Relaxed surfaces of TiTa6W5 (Amm2)

Miller indices refer to the conventional cell with roughly a = 3.2 Å, b = 6.5 Å, c = 19.5 Å. A slab's termination, or an adsorbate's site, needn't be the most stable one. Unless it was free, the lattice is the bulk crystal's, which may come from another functional.

A (120) slab (30 Ta, 5 Ti and 25 W atoms), relaxed in r2SCAN:
60
Lattice="9.1321 0 0 4.566 9.7297 0 0 0 24.0732" pbc="T T F"
W 4.553 1.601 7.542
W 9.154 1.606 7.544
Ta 2.296 3.135 7.517
Ta 6.846 3.107 7.516
Ta 4.594 4.939 7.547
Ta 9.101 4.907 7.523
Ta 11.398 6.623 7.5
Ta 2.303 0.001 7.568
Ti 6.836 0 7.583
W 6.868 6.59 7.593
W 4.609 8.054 7.587
W 9.087 8.094 7.564
Ta 9.14 3.188 9.748
Ta 2.303 4.893 9.738
Ta 6.84 4.883 9.718
Ta 0.005 0.002 9.772
Ti 4.57 0.002 9.778
W 2.294 1.61 9.757
W 6.848 1.609 9.75
Ta 4.567 3.156 9.75
W 4.564 6.542 9.755
Ta 9.142 6.572 9.768
W 6.845 8.097 9.757
W 11.428 8.091 9.768
Ti 2.287 0.002 12.037
Ta 6.853 0.004 12.037
W 4.569 1.611 12.038
W 9.137 1.611 12.035
Ta 2.287 3.144 12.037
Ta 6.853 3.185 12.037
Ta 4.543 4.888 12.018
W 11.419 6.544 12.037
Ta 6.853 6.584 12.037
W 4.547 8.089 12.019
Ta 9.163 4.888 12.055
W 9.159 8.089 12.055
Ti 0.003 0.002 14.296
Ta 4.569 0.002 14.301
W 2.28 1.61 14.316
W 6.857 1.609 14.323
Ta 4.566 3.188 14.325
Ta 9.139 3.156 14.323
Ta 11.402 4.893 14.335
W 9.142 6.542 14.318
Ta 4.564 6.572 14.306
W 6.861 8.097 14.316
W 11.41 8.091 14.306
Ta 6.865 4.883 14.355
Ta 2.271 0.001 16.505
Ti 6.869 0 16.49
W 4.552 1.606 16.529
W 9.152 1.601 16.531
Ta 9.111 4.939 16.526
W 6.838 6.59 16.48
W 4.619 8.094 16.51
W 9.097 8.054 16.486
Ta 2.277 3.135 16.556
Ta 6.859 3.107 16.557
Ta 4.605 4.907 16.55
Ta 11.44 6.623 16.574

A (013) slab (18 Ta, 3 Ti and 15 W atoms), relaxed in r2SCAN with the first 12 atoms held:
36
Lattice="3.2278 0 0 0 13.731 0 0 0 26.4674" pbc="T T F"
Ta 0 2.339 12.027
W 1.614 4.561 12.093
Ta 0 6.836 12.106
W 1.614 9.119 12.076
Ta 1.614 13.699 12.15
Ta 0 11.335 12.184
Ta 1.614 2.206 14.397
Ta 0 4.579 14.353
W 1.614 6.84 14.382
Ti 0 9.118 14.392
W 1.614 11.433 14.4
W 0 13.646 14.44
Ta 0 11.532 7.517
Ta 0 2.341 7.614
W 1.614 4.563 7.621
Ta 0 6.725 7.609
Ta 1.614 9.136 7.617
W 1.614 13.706 7.626
Ta 0 0.014 9.794
W 1.614 2.303 9.807
Ti 0 4.577 9.841
W 1.614 6.866 9.804
W 0 9.083 9.842
Ta 1.614 11.385 9.818
Ta 0 6.895 16.642
Ta 1.614 4.536 16.7
W 1.614 9.118 16.676
Ta 0 11.374 16.663
W 1.614 13.657 16.672
Ta 0 2.175 16.756
W 1.614 2.361 18.902
W 0 4.461 18.889
Ta 0 9.19 18.904
W 1.614 11.351 18.9
Ti 0 13.594 18.878
Ta 1.614 6.748 18.975

A (001) slab (12 Ta, 2 Ti and 10 W atoms), relaxed in r2SCAN with the first 12 atoms held:
24
Lattice="3.2278 0 0 0 6.4591 0 0 0 32.6465" pbc="T T F"
Ta 0 0 12.282
Ti 0 3.23 12.278
W 1.614 1.615 13.885
W 1.614 4.844 13.885
Ta 0 3.23 15.413
Ta 0 0 15.467
Ta 1.614 1.644 17.18
Ta 1.614 4.815 17.18
W 0 3.23 18.834
Ta 0 0 18.879
W 1.614 1.64 20.373
W 1.614 4.819 20.373
Ta 1.614 1.451 7.533
Ta 1.614 5.008 7.533
W 0 0 9.124
Ta 0 3.23 9.052
W 1.614 1.621 10.626
W 1.614 4.838 10.626
Ti 0 0 22.014
Ta 0 3.23 21.995
W 1.614 1.612 23.645
W 1.614 4.847 23.645
Ta 0 0 25.027
Ta 0 3.23 25.032

A (106) slab (30 Ta, 5 Ti and 25 W atoms), relaxed in r2SCAN with the first 12 atoms held:
60
Lattice="6.4591 0 0 3.2296 13.7271 0 0 0 24.2086" pbc="T T F"
Ta 3.23 11.393 12.026
Ta 1.586 0.056 12.128
Ta 4.873 0.056 12.128
W 1.59 4.597 12.093
W 4.869 4.597 12.093
Ti 3.23 6.894 12.102
Ta 6.459 6.896 12.104
W 4.844 9.171 12.092
W 8.074 9.171 12.092
Ta 6.459 11.431 12.064
Ta 3.23 2.4 12.183
W 6.459 2.367 12.151
Ta 3.23 2.235 7.548
Ta 6.459 2.2 7.518
W 1.64 0.043 7.624
W 4.819 0.043 7.624
Ta 1.549 4.619 7.581
Ta 4.91 4.619 7.581
Ta 3.23 6.977 7.621
W 4.868 9.099 7.616
W 8.05 9.099 7.616
Ti 3.23 11.382 7.628
Ta 6.459 11.389 7.623
W 6.459 6.974 7.675
Ta 1.59 2.334 9.836
Ta 4.869 2.334 9.836
W 6.459 4.641 9.844
W 4.859 6.876 9.816
W 8.059 6.876 9.816
Ti 3.23 9.145 9.836
W 4.846 11.425 9.793
W 8.072 11.425 9.793
Ta 3.23 13.696 9.76
Ta 6.459 13.724 9.79
Ta 3.23 4.663 9.864
Ta 6.459 9.154 9.851
Ta 3.23 9.127 14.338
W 6.459 0.083 14.427
W 1.589 2.344 14.395
W 4.87 2.344 14.395
Ti 3.23 4.637 14.357
Ta 6.459 4.634 14.366
W 4.843 6.888 14.387
W 8.075 6.888 14.387
Ta 6.459 9.154 14.374
Ta 4.829 11.498 14.396
Ta 8.089 11.498 14.396
Ta 3.23 0.108 14.455
W 1.546 0.01 16.569
W 4.913 0.01 16.569
Ti 3.23 2.425 16.585
Ta 6.459 2.399 16.602
W 1.615 4.631 16.584
W 4.844 4.631 16.584
Ta 3.23 6.813 16.575
Ta 6.459 6.805 16.608
W 3.23 11.549 16.581
Ta 4.814 9.254 16.663
Ta 8.104 9.254 16.663
Ta 6.459 11.603 16.704

A (015) slab (24 Ta, 4 Ti and 20 W atoms), relaxed in r2SCAN with the first 18 atoms held:
48
Lattice="3.2278 0 0 0 18.8526 0 0 0 27.6805" pbc="T T F"
Ta 0 12.681 11.438
Ta 0 1.122 11.848
W 1.614 10.506 11.871
Ta 0 8.299 12.454
Ta 1.614 17.683 12.467
W 1.614 6.088 12.993
W 0 15.471 13.065
Ta 0 3.916 13.469
W 1.614 13.315 13.563
Ti 0 11.067 14.117
Ta 1.614 1.646 14.164
W 1.614 8.855 14.66
Ta 0 18.214 14.771
Ta 0 6.655 15.182
W 1.614 16.038 15.204
Ta 1.614 4.363 15.801
Ta 0 13.831 15.787
W 1.614 11.62 16.327
Ta 1.614 9.46 7.736
Ti 0 18.795 7.696
Ta 0 7.143 8.129
W 1.614 16.63 8.136
Ta 0 14.499 8.516
W 1.614 5.043 8.597
Ta 0 2.907 9.128
Ta 1.614 12.204 9.081
W 1.614 0.59 9.651
W 0 9.956 9.758
W 1.614 7.753 10.231
Ta 0 17.196 10.199
Ti 0 5.546 10.798
Ta 1.614 14.935 10.819
W 1.614 3.356 11.303
W 0 2.145 16.414
Ta 0 9.47 16.825
W 1.614 18.846 16.913
Ta 1.614 7.177 17.441
Ti 0 16.601 17.397
W 1.614 14.413 18.001
Ta 0 4.896 18.145
W 1.614 2.661 18.521
Ta 0 12.169 18.518
Ta 0 0.492 19.101
Ta 1.614 9.913 19.137
W 0 7.699 19.611
W 1.614 17.171 19.561
Ta 0 15.127 19.968
W 1.614 5.8 20.09

A (012) slab (24 Ta, 4 Ti and 20 W atoms), relaxed in r2SCAN with the first 18 atoms held:
48
Lattice="3.2278 0 0 0 23.3571 0 0 0 25.6211" pbc="T T F"
Ta 1.614 13.833 11.02
Ta 1.614 2.187 11.069
Ta 0 4.536 11.413
Ta 0 16.17 11.442
W 1.614 6.702 11.912
W 1.614 18.381 11.913
Ta 0 8.931 12.371
Ti 0 20.613 12.369
W 1.614 11.175 12.79
W 1.614 22.881 12.831
W 0 1.686 13.304
Ta 0 13.327 13.33
Ta 1.614 3.941 13.711
Ta 1.614 15.652 13.759
Ta 0 6.277 14.133
Ta 0 18.001 14.103
W 1.614 8.489 14.604
W 1.614 20.167 14.603
W 1.614 19.548 7.646
W 0 21.48 8.016
Ta 0 9.796 8.152
Ta 1.614 0.374 8.346
Ta 1.614 12.071 8.418
Ta 0 2.709 8.812
Ta 0 14.408 8.772
W 1.614 16.5 9.25
W 1.614 4.803 9.25
Ti 0 7.045 9.697
Ta 0 18.832 9.686
W 1.614 9.394 10.148
W 1.614 21.082 10.164
W 0 11.585 10.62
Ta 0 23.255 10.633
Ti 0 10.68 14.999
Ta 0 22.375 15.001
W 1.614 1.283 15.488
W 1.614 12.932 15.498
Ta 0 3.503 16.007
W 0 15.173 15.956
Ta 1.614 5.814 16.418
Ta 1.614 17.467 16.47
Ta 0 8.143 16.778
Ta 0 19.81 16.834
W 1.614 10.281 17.189
W 1.614 21.934 17.204
Ti 0 0.647 17.534
Ta 0 12.439 17.62
W 1.614 14.728 17.859

A (104) slab (24 Ta, 4 Ti and 20 W atoms), relaxed in r2SCAN with the first 20 atoms held:
48
Lattice="6.4591 0 0 3.2296 11.6765 0 0 0 25.2022" pbc="T T F"
W 1.59 4.066 10.581
W 4.869 4.066 10.581
Ta 3.23 1.929 11.1
W 6.459 1.891 11.075
Ta 4.815 11.297 11.505
Ta 8.103 11.297 11.505
Ta 3.23 8.932 11.873
Ta 6.459 8.977 11.903
W 4.844 6.767 12.373
W 8.074 6.767 12.373
Ti 3.23 4.535 12.829
Ta 6.459 4.539 12.831
W 1.59 2.281 13.27
W 4.869 2.281 13.27
Ta 3.23 0.144 13.789
W 6.459 0.106 13.764
Ta 4.815 9.512 14.195
Ta 8.103 9.512 14.195
Ta 3.23 7.148 14.563
Ta 6.459 7.193 14.592
Ti 3.23 7.889 7.662
Ta 6.46 7.923 7.668
W 4.872 5.803 8.008
W 8.047 5.803 8.009
Ta 3.229 3.711 8.404
W 6.459 3.7 8.465
Ta 1.565 1.454 8.824
Ta 4.893 1.454 8.823
Ta 3.229 10.772 9.197
Ta 6.459 10.811 9.221
W 4.847 8.552 9.655
W 8.072 8.552 9.655
Ti 3.23 6.295 10.182
Ta 6.459 6.304 10.207
W 1.611 4.97 15.042
W 4.849 4.97 15.042
Ta 6.459 2.736 15.501
Ti 3.23 2.766 15.466
W 1.55 0.426 15.963
W 4.909 0.426 15.963
W 3.23 9.971 16.35
Ta 6.459 10.043 16.448
Ta 4.822 7.742 16.83
Ta 8.097 7.742 16.829
Ta 3.23 5.381 17.227
Ta 6.459 5.329 17.287
W 1.699 3.304 17.483
W 4.76 3.304 17.483
